Relaxed structures from a DFT study of a single Cu adatom on Co(0001) with Mn in a quarter of its top layer

They can include metastable forms and reference structures, such as a clean host or a free molecule. Learned potentials proposed many of the starting structures, and made any amorphous part.

A clean slab (Co60Mn4, net moment 127.3 μB), relaxed in r2SCAN+rVV10 with the first 32 atoms held:
64
Lattice="9.8556 0 0 4.9278 8.5352 0 0 0 21.5" pbc="T T F"
Co 0 0 2
Co 2.464 0 2
Co 4.928 0 2
Co 7.392 0 2
Co 1.232 2.134 2
Co 3.696 2.134 2
Co 6.16 2.134 2
Co 8.624 2.134 2
Co 2.464 4.268 2
Co 4.928 4.268 2
Co 7.392 4.268 2
Co 9.856 4.268 2
Co 3.696 6.401 2
Co 6.16 6.401 2
Co 8.624 6.401 2
Co 11.088 6.401 2
Co 2.464 1.423 4.003
Co 4.928 1.423 4.003
Co 7.392 1.423 4.003
Co 9.856 1.423 4.003
Co 3.696 3.556 4.003
Co 6.16 3.556 4.003
Co 8.624 3.556 4.003
Co 11.088 3.556 4.003
Co 4.928 5.69 4.003
Co 7.392 5.69 4.003
Co 9.856 5.69 4.003
Co 12.319 5.69 4.003
Co 6.16 7.824 4.003
Co 8.624 7.824 4.003
Co 11.088 7.824 4.003
Co 13.551 7.824 4.003
Co 0 0 5.996
Co 4.928 0 5.996
Co 2.464 4.268 5.996
Co 7.392 4.268 5.996
Co 2.464 0.031 6.064
Co 7.392 0.031 6.064
Co 1.259 2.118 6.064
Co 3.669 2.118 6.064
Co 6.187 2.118 6.064
Co 8.597 2.118 6.064
Co 4.928 4.299 6.064
Co 9.856 4.299 6.064
Co 3.723 6.386 6.064
Co 6.133 6.386 6.064
Co 8.651 6.386 6.064
Co 11.06 6.386 6.064
Co 4.928 1.448 7.943
Co 9.856 1.448 7.943
Co 3.718 3.543 7.943
Co 6.137 3.543 7.943
Co 8.646 3.543 7.943
Co 11.065 3.543 7.943
Co 7.392 5.716 7.943
Co 12.32 5.716 7.943
Co 6.182 7.811 7.943
Co 8.601 7.811 7.943
Co 11.11 7.811 7.943
Co 13.529 7.811 7.943
Mn 2.464 1.423 8.675
Mn 7.392 1.423 8.675
Mn 4.928 5.69 8.675
Mn 9.856 5.69 8.675

A clean slab (Co60Mn4, net moment 116.9 μB), relaxed in RPBE with the first 32 atoms held:
64
Lattice="10.0624 0 0 5.0312 8.7143 0 0 0 21.9511" pbc="T T F"
Co 0 0 2.042
Co 2.516 0 2.042
Co 5.031 0 2.042
Co 7.547 0 2.042
Co 1.258 2.179 2.042
Co 3.773 2.179 2.042
Co 6.289 2.179 2.042
Co 8.805 2.179 2.042
Co 2.516 4.357 2.042
Co 5.031 4.357 2.042
Co 7.547 4.357 2.042
Co 10.062 4.357 2.042
Co 3.773 6.536 2.042
Co 6.289 6.536 2.042
Co 8.805 6.536 2.042
Co 11.32 6.536 2.042
Co 2.516 1.452 4.087
Co 5.031 1.452 4.087
Co 7.547 1.452 4.087
Co 10.062 1.452 4.087
Co 3.773 3.631 4.087
Co 6.289 3.631 4.087
Co 8.805 3.631 4.087
Co 11.32 3.631 4.087
Co 5.031 5.809 4.087
Co 7.547 5.809 4.087
Co 10.062 5.809 4.087
Co 12.578 5.809 4.087
Co 6.289 7.988 4.087
Co 8.805 7.988 4.087
Co 11.32 7.988 4.087
Co 13.836 7.988 4.087
Co 0 0 6.134
Co 5.031 0 6.134
Co 2.516 4.357 6.134
Co 7.547 4.357 6.134
Co 2.516 0.017 6.151
Co 7.547 0.017 6.151
Co 1.272 2.17 6.151
Co 3.759 2.17 6.151
Co 6.303 2.17 6.151
Co 8.79 2.17 6.151
Co 5.031 4.374 6.151
Co 10.062 4.374 6.151
Co 3.788 6.527 6.151
Co 6.275 6.527 6.151
Co 8.819 6.527 6.151
Co 11.306 6.527 6.151
Co 5.031 1.463 8.108
Co 10.062 1.463 8.108
Co 3.783 3.625 8.108
Co 6.28 3.625 8.108
Co 8.814 3.625 8.108
Co 11.311 3.625 8.108
Co 7.547 5.82 8.108
Co 12.578 5.82 8.108
Co 6.298 7.983 8.108
Co 8.795 7.983 8.108
Co 11.33 7.983 8.108
Co 13.826 7.983 8.108
Mn 2.516 1.452 8.49
Mn 7.547 1.452 8.49
Mn 5.031 5.809 8.49
Mn 10.062 5.809 8.49
